Relaxed point defects in TiWNi6 (P-6m2)

Each is one defect in a periodic cell, named by the atoms that it adds and removes. Nearby atoms may have rearranged, and its site needn't be the most stable one. Unless it was free, the lattice is the bulk crystal's, which may come from another functional.

One interstitial B atom (BNi18Ti3W3), relaxed in r2SCAN with the lattice free:
25
Lattice="7.5841 -4.3787 0 -15.1683 0 0 -20.2244 0 -4.2826" pbc="T T T"
Ni -20.195 -4.345 -4.279
Ni -15.115 -4.34 -4.275
Ni -31.551 -2.181 -4.275
Ni -29.047 -2.162 -4.275
Ni -21.431 -2.159 -4.279
Ni -18.92 -2.181 -4.279
Ti -22.673 -4.338 -4.219
Ti -17.686 -4.33 -4.219
Ti -20.186 -0.016 -4.219
B -25.238 -2.895 -3.239
W -17.626 -1.47 -2.168
W -22.694 -1.394 -2.168
W -12.641 -1.442 -2.168
Ni -11.369 -3.66 -2.05
Ni -18.952 -3.605 -2.132
Ni -16.367 -3.606 -2.123
Ni -13.889 -3.614 -2.123
Ni -8.757 -3.638 -2.05
Ni -6.243 -3.605 -2.132
Ni -20.182 -1.475 -2.132
Ni -15.121 -1.464 -2.123
Ni -10.083 -1.386 -2.05
Ni -6.368 -2.125 -0.057
Ni -3.669 -2.106 -0.057
Ni -12.587 -0.074 -0.057
